Relaxed point defects in YAl2N3 (Cmc21)

Each is one defect in a periodic cell, named by the atoms that it adds and removes. Nearby atoms may have rearranged, and its site needn't be the most stable one. Unless it was free, the lattice is the bulk crystal's, which may come from another functional.

One interstitial K atom (Al24KN36Y12, charge +1), loosely relaxed in r2SCAN:
73
Lattice="10.1261 0 0 0 0 10.2523 5.0631 -8.6059 5.1262" pbc="T T T"
N 3.276 -0.746 0.624
N 6.864 -0.747 0.621
Al 8.355 -3.813 2.441
Al 11.913 -3.814 2.438
Y 5.071 -4.107 2.539
Al 3.187 -1.122 2.535
Al 6.955 -1.122 2.535
Y 10.134 -1.004 2.599
N 5.075 -1.775 2.758
N 3.06 -4.954 3.15
N 7.082 -4.955 3.151
N 1.862 -2.121 3.187
N 8.281 -2.12 3.188
Al 8.335 -7.613 4.873
Al 11.933 -7.614 4.876
Al 3.264 -4.802 5.013
Al 6.883 -4.802 5.014
Y 10.135 -4.518 5.032
Y 5.069 -7.392 5.111
N 10.134 -6.852 5.127
Al 1.763 -1.885 5.053
Al 8.38 -1.884 5.053
Y 5.07 -1.888 5.196
N 5.074 -4.215 5.285
N 10.135 -1.173 5.336
N 3.151 -0.785 5.631
N 6.99 -0.788 5.629
N 7.074 -6.546 5.684
N 13.193 -6.543 5.688
N 8.163 -3.631 5.734
N 12.108 -3.633 5.732
Y 10.133 -8.17 6.95
Al 3.36 -0.895 7.487
Al 6.783 -0.894 7.486
Al 6.935 -6.707 7.559
Al 13.341 -6.709 7.562
Al 8.313 -3.597 7.62
Al 11.959 -3.596 7.619
Y 5.072 -4.223 7.657
N 5.073 -1.767 7.708
Y 10.135 -1.214 7.791
N 5.075 -7.254 7.859
K 10.149 -5.907 7.958
N 10.136 -3.595 8.098
N 8.212 -7.914 8.225
N 12.061 -7.914 8.227
N 2.962 -4.958 8.248
N 7.181 -4.957 8.25
N 2.149 -1.926 8.344
N 7.998 -1.924 8.339
Y 5.067 -1.985 10.013
Al 8.433 -7.637 10.09
Al 11.835 -7.638 10.094
Al 3.251 -4.821 10.101
Al 6.893 -4.819 10.102
Al 1.855 -1.837 10.165
Al 8.286 -1.835 10.163
Y 5.072 -7.456 10.334
Y 10.133 -4.417 10.349
N 5.071 -4.219 10.324
N 10.133 -6.841 10.483
N 10.135 -1.142 10.46
N 7.08 -6.532 10.795
N 13.188 -6.533 10.799
N 8.079 -3.571 10.858
N 12.189 -3.575 10.856
Al 6.869 -6.68 12.652
Al 13.398 -6.682 12.656
Y 10.134 -6.758 12.767
N 10.134 -4.463 12.908
N 5.071 -7.311 12.954
N 8.206 -7.788 13.31
N 12.06 -7.788 13.313
